Relaxed structures: amorphous SiO2/HfO2 with an oxide layer of 75% Mo and 25% Al

Each slab has the added oxide between SiO2 below and HfO2 above. Learned potentials melted, quenched and relaxed it. DFT then relaxed only its middle, for up to 12 steps.

A slab (Al2Hf24Mo6O117Si24), relaxed in r2SCAN:
173
Lattice="10.5 0 0 0 10.5 0 0 0 30" pbc="T T F"
O 6.931 1.698 5.069
O 6.355 4.455 5.298
O 7.755 9.486 5.293
O 8.863 3.273 5.418
O 6.727 7.056 5.568
Si 7.271 3.165 5.713
O 9.401 7.14 5.655
Si 6.895 0.259 5.87
O 0.881 2.665 5.905
O 5.298 10.439 5.872
O 4.234 6.1 5.983
Si 8.002 7.991 5.954
Si 5.842 5.8 6.113
O 1.516 6.285 6.121
O 3.029 1.208 6.49
O 3.01 3.944 6.513
Si 10.006 3.238 6.555
Si 2.876 5.554 6.706
Si 10.464 6.344 6.662
Si 2.219 2.569 6.824
O 10.113 4.796 7
Si 4.367 0.51 7.076
O 7.133 3.147 7.325
O 7.339 0.576 7.429
O 8.03 8.326 7.539
O 6.109 5.636 7.7
O 9.803 2.257 7.873
O 5.075 1.674 7.978
O 4.183 9.731 8.038
O 10.271 7.116 8.085
Si 6.678 1.872 8.196
O 2.779 5.827 8.306
O 1.797 2.549 8.404
Si 8.895 7.682 8.744
Si 0.364 2.08 9.092
Si 6.298 6.163 9.193
O 5.03 7.203 9.227
Si 3.453 6.783 9.448
O 7.809 6.689 9.456
O 0.126 0.551 9.628
O 7.212 2.288 9.611
O 2.814 8.277 9.675
Si 3.898 9.531 9.719
O 9.466 8.692 9.83
O 3.527 0.551 10.259
O 5.971 5.035 10.299
O 0.059 2.992 10.396
O 4.189 3.144 10.482
Si 9.632 10.106 10.517
O 8.099 0.125 10.703
O 3.434 5.755 10.701
Si 7.359 1.521 10.998
Si 4.583 4.619 11.044
O 4.85 9.089 11.048
Si 4.26 1.691 11.195
O 5.835 1.304 11.475
O 8.385 2.404 11.879
Si 9.939 2.948 11.9
O 10.133 7.038 12.028
O 10.232 9.959 12.015
O 10.021 4.404 12.521
O 4.658 4.721 12.632
O 3.601 1.941 12.659
Si 4.586 8.864 12.658
O 0.261 1.882 12.847
O 3.848 7.499 13.008
O 1.801 5.508 13.1
Si 10.389 0.38 13.325
Al 3.517 5.842 13.296
Mo 0.098 6.062 13.295
O 3.949 10.12 13.399
O 6.077 8.601 13.552
O 6.096 0.873 14.037
O 8.952 0.504 14.156
O 7.758 3.113 14.282
Mo 4.072 1.411 14.432
O 0.887 10.163 14.355
O 9.164 5.662 14.533
O 0.67 7.473 14.483
Mo 7.549 1.534 14.762
O 4.92 2.797 15.013
O 2.41 2.439 15.107
O 3.553 5.32 15.056
Mo 6.243 8.292 15.331
Si 0.825 8.847 15.349
O 4.159 0.329 15.838
O 7.198 6.803 15.758
Mo 2.766 4.007 15.949
Si 8.436 5.687 15.935
O 4.744 8.14 16.125
O 7.052 9.618 16.152
O 2.12 8.891 16.297
O 10.026 8.965 16.309
O 1.212 4.665 16.492
O 7.387 1.655 16.593
O 7.817 4.372 16.598
O 9.447 6.309 17.062
O 3.616 3.756 17.473
Hf 3.493 9.644 17.496
Al 9.494 8.021 17.62
O 3.21 1.004 18.026
Hf 7.13 0.129 18.157
Hf 7.544 3.216 18.174
Hf 0.415 5.306 18.466
O 5.408 9.49 18.472
O 8.425 9.083 18.57
O 8.727 1.585 18.66
O 6.048 1.885 18.744
O 1.145 3.294 18.793
O 2.159 6.092 18.802
Hf 3.054 2.549 19.141
O 6.041 4.441 19.096
O 10.15 7.371 19.123
O 9.082 4.241 19.16
O 2.522 9.041 19.2
O 5.701 7.056 19.613
Hf 10.455 1.821 19.738
O 1.883 1.267 20.179
O 6.955 0.001 20.261
Mo 5.705 5.525 20.448
O 10.323 10.404 20.391
Hf 9.353 8.716 20.457
Hf 5.617 8.964 20.492
O 0.468 5.474 20.665
Hf 2.219 6.692 20.661
Hf 5.863 1.647 20.787
O 4.334 0.019 20.921
O 4.167 2.738 20.858
O 3.965 5.412 20.918
Hf 2.316 9.949 20.903
Hf 9.223 4.622 21.143
O 7.338 5.439 21.226
O 7.435 2.81 21.252
O 10.432 2.947 21.29
O 3.736 8.077 21.276
O 0.793 8.175 21.29
O 7.5 8.233 21.252
O 2.204 1.322 22.899
O 5.707 1.323 22.899
O 9.202 1.317 22.896
O 2.198 6.571 22.897
O 5.705 6.574 22.894
O 9.207 6.566 22.895
O 2.205 3.848 23.088
O 5.704 3.849 23.085
O 9.204 3.843 23.091
O 2.204 9.098 23.088
O 5.704 9.1 23.086
O 9.206 9.094 23.088
Hf 0.454 2.729 23.38
Hf 3.954 2.732 23.38
Hf 7.453 2.73 23.381
Hf 0.453 7.978 23.381
Hf 3.952 7.983 23.378
Hf 7.453 7.981 23.376
Hf 2.204 0.065 24.481
Hf 5.705 0.066 24.479
Hf 9.204 0.063 24.479
Hf 2.204 5.315 24.479
Hf 5.704 5.316 24.476
Hf 9.204 5.314 24.479
O 3.952 6.607 24.847
O 7.453 6.608 24.847
O 0.452 1.355 24.851
O 3.954 1.357 24.851
O 7.454 1.357 24.855
O 0.455 4.164 24.906
O 3.954 4.166 24.905
O 7.451 4.167 24.906
O 0.451 6.605 24.856
O 0.454 9.414 24.907
O 3.955 9.415 24.907
O 7.453 9.415 24.902

A slab (Al2Hf24Mo6O117Si24), relaxed in r2SCAN:
173
Lattice="10.5 0 0 0 10.5 0 0 0 30" pbc="T T F"
O 0.493 5.216 5.104
O 2.573 7.153 5.291
O 10.473 7.84 5.546
O 10.097 2.412 5.707
Si 1.056 6.641 5.729
O 5.292 7.533 5.811
O 3.752 9.564 5.843
O 7.954 8.522 5.956
Si 0.107 3.94 6.095
Si 3.743 7.962 6.143
O 7.368 5.939 6.171
O 5.491 1.182 6.31
Si 6.806 7.455 6.427
O 10.063 10.273 6.434
Si 9.496 8.738 6.499
O 2.925 1.389 6.582
Si 4.159 0.345 6.735
O 8.011 1.134 6.843
Si 9.605 1.288 6.815
O 1.523 3.655 6.799
O 6.892 3.44 6.964
O 9.396 4.462 7.033
Si 6.64 1.864 7.241
Si 7.82 4.749 7.196
O 1.114 6.364 7.321
Si 2.595 2.684 7.473
O 3.295 7.754 7.708
O 3.906 3.559 7.792
O 6.683 7.696 8.038
O 9.544 8.254 8.06
O 10.08 1.79 8.309
O 5.128 5.672 8.26
O 4.412 10.347 8.272
Si 2.109 6.927 8.453
O 7.615 5.301 8.715
O 6.284 1.548 8.806
O 2.072 2.208 8.909
Si 4.027 4.717 8.913
Si 6.416 6.373 8.923
O 2.735 5.631 9.221
Si 0.539 2.358 9.449
O 1.27 7.859 9.416
Si 5.15 0.605 9.464
Si 10.226 8.361 9.575
O 0.303 3.936 9.866
O 4.607 4.031 10.31
O 4.142 1.484 10.359
O 5.708 9.908 10.376
O 6.124 6.601 10.506
O 9.478 7.231 10.524
O 10.333 9.661 10.491
O 0.352 1.683 10.838
Si 3.878 2.851 11.184
Si 1.009 4.165 11.318
O 2.443 3.513 11.374
O 1.075 5.811 11.473
O 2.545 8.726 11.456
Al 0.419 0.267 11.767
Si 10.155 6.605 11.841
Si 5.73 6.895 12.043
Si 5.984 9.878 11.952
O 7.126 0.487 12.177
O 4.064 6.819 12.3
O 6.341 8.376 12.371
O 9.092 5.587 12.527
O 2.026 0.475 12.573
O 8.268 2.881 12.596
O 4.143 2.273 12.713
O 0.249 3.677 12.661
Mo 2.375 7.607 12.677
O 0.441 7.689 12.803
O 4.665 10.215 12.851
O 9.657 0.535 12.991
Si 8.275 1.29 12.956
Si 3.463 0.832 13.133
Si 9.262 4.069 13.136
O 6.306 5.963 13.216
O 2.142 5.907 14.076
O 2.803 8.571 14.14
O 7.562 1.284 14.503
O 9.162 4.073 14.74
O 3.477 0.519 14.791
O 2.322 3.243 14.781
Al 5.723 6.163 14.824
O 4.503 4.84 15.07
O 5.051 7.836 15.064
Mo 2.559 4.801 15.348
Mo 4.157 9.37 15.372
O 5.764 2.533 15.982
O 5.729 10.259 15.989
Mo 6.9 1.226 16.146
O 7.916 8.053 16.249
O 8.644 10.443 16.349
O 0.217 1.881 16.432
O 6.5 5.752 16.358
O 1.078 4.889 16.508
Hf 9.842 3.927 16.565
O 8.135 2.397 16.949
O 3.34 9.105 16.888
Hf 5.186 4.296 17.009
O 0.704 9.49 17.037
Mo 10.129 0.373 17.151
O 3.49 5.521 17.175
O 8.961 5.642 17.215
O 3.834 2.917 17.632
Mo 7.889 7.037 17.576
O 6.513 0.957 18.422
O 6.278 7.247 18.509
O 9.638 3.492 18.573
O 6.485 3.863 18.634
O 1.269 0.74 18.698
O 1.141 7.386 18.661
Hf 2.204 9.238 18.714
O 9.228 0.56 18.831
Hf 2.522 5.899 18.899
O 8.911 7.88 18.889
Hf 2.759 2.197 19.048
Hf 7.97 2.364 19.06
O 1.74 4.011 19.066
O 3.659 0.135 19.302
O 3.512 7.856 19.491
O 4.213 5.447 19.875
Hf 5.43 0.592 20.12
Hf 10.35 7.285 20.247
Hf 5.364 7.383 20.232
Hf 0.052 4.041 20.31
Hf 0.064 0.758 20.394
O 4.221 2.418 20.369
Hf 5.504 4.052 20.395
O 9.37 5.611 20.357
O 0.951 9.3 20.557
O 9.301 2.321 20.702
O 6.145 9.262 20.696
O 1.398 2.201 20.829
O 6.696 2.232 20.767
O 1.369 5.849 20.785
O 6.511 5.781 20.891
O 0.117 0.511 22.45
O 0.118 4.012 22.446
O 0.115 7.511 22.447
O 5.366 0.514 22.454
O 5.366 4.018 22.456
O 5.366 7.514 22.457
O 7.896 0.51 22.64
O 7.896 4.01 22.641
O 7.893 7.508 22.648
O 2.646 0.51 22.654
O 2.647 4.009 22.65
O 2.646 7.512 22.652
Hf 1.533 2.26 22.935
Hf 6.781 2.26 22.931
Hf 1.534 5.76 22.932
Hf 6.779 5.758 22.939
Hf 1.533 9.259 22.935
Hf 6.781 9.26 22.934
Hf 4.12 0.51 24.042
Hf 9.367 0.508 24.032
Hf 4.119 4.01 24.043
Hf 9.369 4.008 24.031
Hf 4.119 7.51 24.044
Hf 9.37 7.507 24.033
O 0.165 2.263 24.406
O 5.416 2.263 24.408
O 0.165 5.758 24.403
O 5.416 5.761 24.418
O 0.165 9.256 24.406
O 5.418 9.263 24.412
O 2.974 2.26 24.467
O 8.223 2.258 24.455
O 2.973 5.761 24.463
O 8.224 5.756 24.461
O 2.975 9.261 24.466
O 8.225 9.261 24.456

A slab (Al2Hf24Mo6O117Si24), relaxed in r2SCAN:
173
Lattice="10.5 0 0 0 10.5 0 0 0 30" pbc="T T F"
O 1.396 0.926 5.118
O 4.021 1.155 5.16
O 2.792 8.955 5.165
O 6.609 2.054 5.314
O 0.823 3.657 5.424
Si 2.76 0.124 5.579
O 9.337 1.757 5.566
O 4.261 6.503 5.615
O 4.731 3.863 5.689
Si 0.438 2.083 5.808
Si 5.057 2.26 5.846
O 1.676 6.366 6.013
Si 2.963 7.455 5.996
O 9.622 5.495 6.225
Si 7.914 2.068 6.319
Si 0.707 5.04 6.362
Si 5.08 5.308 6.414
O 6.716 5.609 6.426
O 8.079 3.522 7.023
Si 8.201 5.135 6.995
O 2.84 0.066 7.198
O 0.707 1.94 7.39
O 7.493 1.018 7.509
O 5.08 1.998 7.459
O 3.342 8.028 7.473
O 5.368 9.921 7.773
O 1.086 4.467 7.874
O 4.499 5.243 7.943
Si 3.788 9.513 7.966
Si 6.01 0.874 8.188
O 8.447 5.785 8.452
Si 0.792 3.009 8.593
O 9.819 2.94 9.34
Si 4.433 5.473 9.528
O 3.572 9.528 9.569
O 9.47 0.258 9.709
O 5.739 1.286 9.688
O 1.825 2.406 9.698
Si 9.125 6.526 9.73
O 8.75 8.101 9.781
O 4.422 7.04 9.947
O 0.236 6.445 10.05
O 3.069 4.84 10.162
O 5.675 4.723 10.269
Si 9.38 1.754 10.392
Si 8.594 9.587 10.441
O 7.081 10.028 10.527
Si 3.681 8.315 10.614
O 8.531 5.688 10.999
O 2.135 8.026 11.028
Si 6.475 1.102 11.137
O 7.941 1.926 11.097
Si 1.603 2.003 11.274
Si 1.037 6.918 11.404
O 0.01 1.838 11.557
Si 5.574 3.984 11.73
O 5.529 2.42 11.751
Si 2.82 4.63 11.763
O 2.359 0.743 11.892
O 4.548 8.674 11.938
O 9.161 9.611 11.991
O 2.092 3.269 12.151
O 1.802 5.778 12.243
O 4.278 4.67 12.474
Si 8.062 5.443 12.465
O 10.458 7.48 12.492
O 6.066 0.286 12.567
O 6.867 4.434 12.614
O 7.465 6.916 13.009
Si 10.114 8.948 13.075
Si 5.009 9.726 13.068
Al 2.23 0.193 13.523
O 9.151 5.014 13.624
O 0.843 9.694 13.681
O 3.794 10.137 13.99
O 5.948 8.873 14.254
O 9.042 8.727 14.409
Mo 7.429 7.937 14.462
O 2.045 1.195 15.062
Mo 8.658 4.141 15.212
O 9.251 2.518 15.367
O 6.945 4.134 15.365
O 7.343 6.931 15.845
O 2.711 7.305 16.094
O 7.367 0.894 16.41
O 10.322 0.346 16.513
O 5.026 5.904 16.631
Mo 2.599 0.947 16.721
O 8.937 5.024 16.729
O 4.369 1.149 16.753
Mo 8.996 1.176 17.152
Mo 3.421 6.323 17.248
Al 5.921 0.557 17.39
O 2.32 4.932 17.427
Hf 6.854 5.24 17.393
O 5.871 9.328 17.477
O 2.295 9.889 17.509
O 1.979 2.271 17.718
O 9.047 8.384 17.741
O 5.929 3.597 17.788
O 9.339 2.743 17.975
O 8.727 0.314 18.772
O 6.638 6.715 18.788
O 3.644 7.411 18.805
O 6.163 1.194 19.053
Hf 2.233 3.785 19.21
Hf 5.675 8.564 19.227
O 4.039 4.867 19.349
O 0.463 4.978 19.328
O 0.54 7.714 19.304
Mo 9.373 8.838 19.308
O 7.603 4.508 19.432
O 0.435 10.092 19.381
Hf 2.191 8.993 19.544
O 4.035 9.828 19.541
Hf 5.536 3.338 19.708
Hf 9.47 3.641 19.779
O 7.515 9.097 19.847
O 3.667 2.412 19.875
O 0.827 2.59 20.149
O 9.062 7.295 20.548
Hf 7.403 0.622 20.73
Hf 7.303 6.119 20.754
Hf 0.488 6.3 20.831
Hf 4.239 0.786 20.918
Hf 0.26 0.88 20.943
O 8.941 2.038 20.856
Hf 3.908 6.185 20.896
O 5.584 7.296 20.988
O 2.306 7.488 21.03
O 2.208 4.862 21.246
O 2.188 10.384 21.228
O 5.899 2.045 21.272
O 5.717 4.775 21.296
O 9.246 10.038 21.345
O 9.278 4.94 21.366
O 5.76 9.982 21.364
O 0.466 0.733 22.978
O 3.976 0.733 22.98
O 7.466 0.733 22.981
O 0.47 5.984 22.978
O 3.974 5.982 22.979
O 7.468 5.984 22.979
O 0.47 3.453 23.167
O 3.972 3.452 23.169
O 7.475 3.453 23.171
O 0.466 8.704 23.181
O 3.97 8.703 23.178
O 7.464 8.702 23.18
Hf 2.222 4.567 23.456
Hf 5.723 4.57 23.456
Hf 9.222 4.568 23.457
Hf 2.218 9.815 23.462
Hf 5.718 9.82 23.468
Hf 9.215 9.816 23.465
Hf 0.469 1.98 24.561
Hf 3.97 1.981 24.563
Hf 7.47 1.982 24.565
Hf 0.467 7.227 24.568
Hf 3.969 7.228 24.567
Hf 7.465 7.228 24.569
O 2.218 0.681 24.934
O 5.719 0.685 24.944
O 9.216 0.682 24.937
O 2.218 5.928 24.934
O 5.719 5.93 24.938
O 9.219 5.93 24.936
O 2.219 3.123 24.981
O 5.721 3.128 24.982
O 9.223 3.126 24.987
O 2.218 8.371 24.99
O 5.715 8.374 24.997
O 9.214 8.372 24.992

A slab (Al2Hf24Mo6O117Si24), relaxed in r2SCAN:
173
Lattice="10.5 0 0 0 10.5 0 0 0 30" pbc="T T F"
O 1.267 0.123 5.103
O 0.49 7.967 5.207
O 6.557 0.323 5.297
O 2.345 2.781 5.275
O 9.202 10.196 5.344
O 3.813 0.568 5.415
O 9.549 5.747 5.596
Si 2.338 1.19 5.732
O 5.148 8.707 5.704
Si 0.176 9.542 5.675
O 1.743 5.409 5.76
O 7.135 4.186 5.921
O 4.388 4.452 5.988
Si 0.481 6.482 5.993
O 7.004 6.656 6.016
Si 5.132 10.328 5.96
Si 2.765 4.144 6.13
Si 7.849 10.387 6.228
Si 8.097 5.47 6.296
Si 6.256 7.944 6.635
Si 5.749 4.013 6.811
O 7.51 8.94 6.899
O 1.971 1.234 7.316
O 0.181 9.492 7.289
O 5.652 2.505 7.365
O 7.8 0.941 7.49
O 5.297 0.058 7.586
O 0.517 6.892 7.567
O 2.685 3.723 7.7
O 8.501 5.274 7.872
O 5.387 7.601 7.966
Si 6.307 1.23 8.137
O 5.978 4.854 8.202
Si 2.272 2.344 8.446
Si 0.326 8.301 8.357
Si 7.345 5.204 9.023
O 9.508 8.177 9.314
O 3.425 1.769 9.433
O 1.061 2.766 9.439
O 1.583 8.536 9.377
Si 5.592 7.393 9.526
O 6.392 1.35 9.73
O 7.012 6.631 9.722
O 4.335 6.588 10.101
O 7.627 4.225 10.268
O 5.76 8.791 10.341
O 2.553 4.744 10.521
Si 1.506 3.532 10.815
Si 9.468 7.955 10.929
Si 1.655 9.01 10.94
Si 3.153 1.306 10.977
O 2.258 10.483 11.002
O 5.127 4.279 11.084
Si 3.943 5.362 11.071
Si 6.144 1.319 11.337
O 9.694 6.413 11.318
O 0.197 4.056 11.528
O 0.143 8.914 11.527
Si 6.668 4.141 11.608
O 8.089 8.375 11.618
O 4.577 1.125 11.675
O 2.304 2.457 11.736
Si 6.631 8.99 11.68
O 2.586 8.116 11.905
O 6.838 0.035 12.018
O 6.789 2.589 12.072
Si 10.364 5.385 12.38
O 3.754 5.924 12.59
O 6.978 5.19 12.768
O 1.19 6.103 12.933
O 5.782 8.235 12.898
Si 2.544 6.925 12.993
O 9.541 4.908 13.636
Al 7.982 5.168 14.229
O 7.894 7.125 14.41
O 2.734 7.464 14.517
Mo 6.265 7.686 14.582
O 7.13 3.693 14.922
O 8.034 1.222 15.401
O 5.494 6.322 15.365
O 4.957 2.208 15.485
O 10.168 9.745 15.493
O 6.155 9.135 15.585
O 0.588 6.596 15.81
O 8.613 5.406 16.082
Mo 6.831 2.524 16.201
Mo 9.509 0.576 16.285
O 0.221 1.872 16.445
Mo 2.424 6.993 16.355
O 3.263 5.484 16.479
O 2.615 2.957 16.803
O 3.756 8.094 16.893
Mo 4.124 2.104 17.105
Mo 9.877 6.039 17.1
O 6.108 0.94 17.223
O 3.579 0.349 17.291
O 5.447 3.734 17.264
O 7.902 3.177 17.431
O 9.155 7.641 17.508
Hf 5.389 9.502 17.546
Al 1.024 2.921 17.626
O 0.305 4.489 17.607
Hf 5.165 5.779 17.556
O 6.253 7.553 17.738
O 8.989 0.163 17.925
O 1.582 7.015 18.015
O 1.455 1.923 19.017
O 4.217 2.148 18.979
O 8.977 5.714 18.998
O 3.972 6.061 19.089
O 6.46 5.498 19.152
Hf 7.831 7.447 19.163
O 4.147 9.212 19.239
O 6.703 9.55 19.172
O 1.594 9.403 19.307
Hf 2.875 0.488 19.548
Hf 7.927 3.958 19.497
O 6.888 2.143 19.567
Hf 2.732 7.644 19.678
Hf 8.159 0.541 19.834
O 9.437 2.773 19.782
O 9.092 8.763 20.047
Hf 0.549 2.332 20.896
Hf 5.387 2.323 20.906
Hf 5.273 5.727 20.894
Hf 5.489 9.222 20.918
Hf 0.291 9.317 20.896
O 4.346 0.532 20.975
O 9.699 0.558 21.042
O 4.402 3.99 21
O 6.817 7.473 21.046
O 4.243 7.537 21.147
O 1.512 7.647 21.222
O 1.718 0.542 21.278
O 6.986 4.086 21.29
O 6.885 0.324 21.392
O 1.566 3.837 21.38
O 0.448 2.231 22.985
O 5.694 2.237 22.99
O 0.44 5.735 22.989
O 5.692 5.731 22.975
O 0.441 9.226 22.991
O 5.694 9.227 22.984
O 2.972 2.229 23.184
O 8.221 2.233 23.178
O 2.966 5.731 23.177
O 8.219 5.734 23.188
O 2.969 9.229 23.178
O 8.22 9.235 23.191
Hf 1.857 0.479 23.47
Hf 7.108 0.483 23.474
Hf 1.856 3.98 23.468
Hf 7.105 3.984 23.469
Hf 1.851 7.481 23.472
Hf 7.107 7.482 23.469
Hf 4.44 2.231 24.573
Hf 9.692 2.233 24.567
Hf 4.442 5.73 24.56
Hf 9.69 5.732 24.576
Hf 4.44 9.228 24.566
Hf 9.692 9.232 24.578
O 0.485 0.482 24.941
O 5.734 0.48 24.942
O 0.485 3.984 24.94
O 5.734 3.987 24.941
O 5.733 7.477 24.936
O 3.294 0.478 24.997
O 8.545 0.489 25.002
O 3.294 3.982 24.994
O 8.543 3.981 24.997
O 0.484 7.483 24.95
O 3.293 7.48 24.993
O 8.542 7.483 25.003

A slab (Al2Hf24Mo6O117Si24), relaxed in r2SCAN:
173
Lattice="10.5 0 0 0 10.5 0 0 0 30" pbc="T T F"
O 7.506 3.908 5.038
O 5.923 6.235 5.228
O 10.264 2.8 5.316
Si 8.931 3.667 5.824
Si 6.281 4.722 5.799
O 1.143 0.468 5.946
O 4.933 3.802 5.871
O 3.517 6.931 5.857
O 5.306 8.948 5.87
O 2.437 2.69 5.952
O 9.44 5.187 6.134
Si 5.055 7.336 6.093
O 4.754 1.205 6.163
Si 0.943 2.064 6.231
O 1.452 8.335 6.352
Si 3.985 2.627 6.5
O 1.377 5.684 6.677
Si 4.836 10.209 6.828
Si 2.263 7.018 6.86
Si 1.723 9.815 6.931
O 8.547 2.899 7.207
O 6.855 5.044 7.289
O 3.308 9.922 7.256
Si 10.419 5.594 7.355
O 5.298 7.05 7.681
O 0.447 2.175 7.801
O 3.798 2.827 8.105
O 10.167 6.987 8.132
O 5.816 10.239 8.134
Si 6.586 6.3 8.273
O 7.691 7.498 8.338
Si 9.658 3 8.386
O 2.628 7.058 8.44
O 1.031 9.946 8.352
O 10.247 4.505 8.538
O 8.226 0.799 8.921
Si 6.717 0.636 9.199
Si 9.066 7.519 9.176
O 6.045 2.205 9.309
Si 4.586 2.789 9.473
O 9.545 8.919 9.738
O 6.391 5.771 9.801
Si 0.534 9.501 9.795
O 9.668 2.757 10.031
Si 2.88 7.57 9.959
O 4.141 4.211 10.142
O 4.22 8.457 10.152
O 1.581 8.415 10.415
O 8.736 6.63 10.506
O 6.142 10.373 10.604
O 3.966 1.821 10.721
O 1.398 4.19 10.731
O 0.465 0.185 10.867
O 2.954 6.309 11.012
Si 7.194 6.49 11.022
Si 2.885 4.712 11.054
Si 5.39 9.052 11.123
Si 0.052 3.375 11.216
O 6.478 7.876 11.398
O 9.605 4.279 12.165
Si 0.973 0.716 12.259
O 0.633 2.277 12.273
O 5.893 3.044 12.313
O 2.582 0.495 12.376
Mo 4.343 2.447 12.39
O 7.3 5.59 12.364
O 3.261 3.953 12.532
O 4.671 9.362 12.573
Si 8.649 5.124 13.098
Si 3.65 10.276 13.395
O 9.539 6.477 13.517
O 0.399 0.016 13.621
O 4.478 1.22 13.752
O 8.236 4.455 14.507
O 2.879 9.661 14.631
Mo 10.426 6.762 15.094
O 0.687 8.345 15.265
O 1.947 1.472 15.41
O 0.967 5.49 15.444
Mo 1.101 10.4 15.373
O 6.345 6.688 15.81
O 6.946 2.574 15.896
Si 8.163 3.682 15.922
O 3.206 6.69 16.061
O 6.087 10.379 16.094
O 10.129 0.368 16.231
O 9.473 2.889 16.251
O 9.177 6.691 16.391
O 4.556 1.988 16.948
Mo 6.263 1.262 17.014
Mo 7.384 6.758 17.117
O 7.818 4.714 17.172
O 1.845 10.121 17.185
Hf 2.672 1.55 17.373
Al 9.782 1.732 17.535
O 7.706 8.464 17.477
O 1.051 2.552 17.747
Mo 3.693 6.69 17.659
O 4.968 7.981 17.813
O 8.005 0.967 17.878
O 4.605 5.191 18.004
O 2.267 5.869 18.79
O 5.737 0.718 18.852
O 6.945 6.233 18.906
O 10.159 0.471 18.977
O 9.588 2.992 18.992
O 2.868 8.25 18.965
O 10.072 8.399 18.971
O 2.974 0.461 19.138
O 3.064 3.221 19.111
O 9.908 5.478 19.127
O 6.261 3.389 19.209
Hf 1.037 4.123 19.178
Hf 8.398 9.573 19.16
Hf 1.224 9.531 19.335
Hf 8.073 4.337 19.394
Hf 4.624 9.447 19.414
Al 4.625 4.087 19.559
O 6.525 8.948 19.668
Hf 6.324 1.736 20.599
Hf 9.8 1.686 20.648
Hf 2.828 6.801 20.628
Hf 10.018 6.899 20.565
Hf 2.911 1.758 20.71
O 1.073 2.78 20.711
Hf 6.545 7.174 20.694
O 4.532 5.419 20.808
O 1.205 8.046 20.849
O 4.58 7.963 20.833
O 8.39 8.073 20.8
O 8.176 0.288 20.881
O 8.077 2.826 20.909
O 1.175 0.22 21.046
O 4.64 2.786 20.98
O 1.197 5.426 21.05
O 4.631 0.219 21.101
O 8.067 5.534 21.059
O 2.892 1.345 22.718
O 6.393 1.349 22.718
O 9.893 1.344 22.719
O 2.891 6.592 22.702
O 6.388 6.596 22.701
O 9.895 6.593 22.705
O 2.892 4.063 22.903
O 6.393 4.067 22.905
O 9.896 4.063 22.901
O 2.891 9.318 22.91
O 6.393 9.321 22.913
O 9.891 9.317 22.909
Hf 1.144 5.18 23.184
Hf 4.642 5.179 23.184
Hf 8.145 5.179 23.182
Hf 1.142 10.432 23.201
Hf 4.642 10.431 23.2
Hf 8.143 10.433 23.203
Hf 2.892 2.595 24.3
Hf 6.394 2.597 24.3
Hf 9.894 2.597 24.3
Hf 2.891 7.838 24.291
Hf 6.391 7.839 24.291
Hf 9.892 7.841 24.293
O 1.145 1.298 24.677
O 4.643 1.297 24.676
O 8.143 1.3 24.677
O 1.142 3.742 24.719
O 4.641 3.74 24.716
O 8.146 3.742 24.715
O 1.145 6.543 24.661
O 4.64 6.542 24.659
O 8.14 6.545 24.655
O 1.14 8.985 24.722
O 4.64 8.983 24.721
O 8.143 8.985 24.724
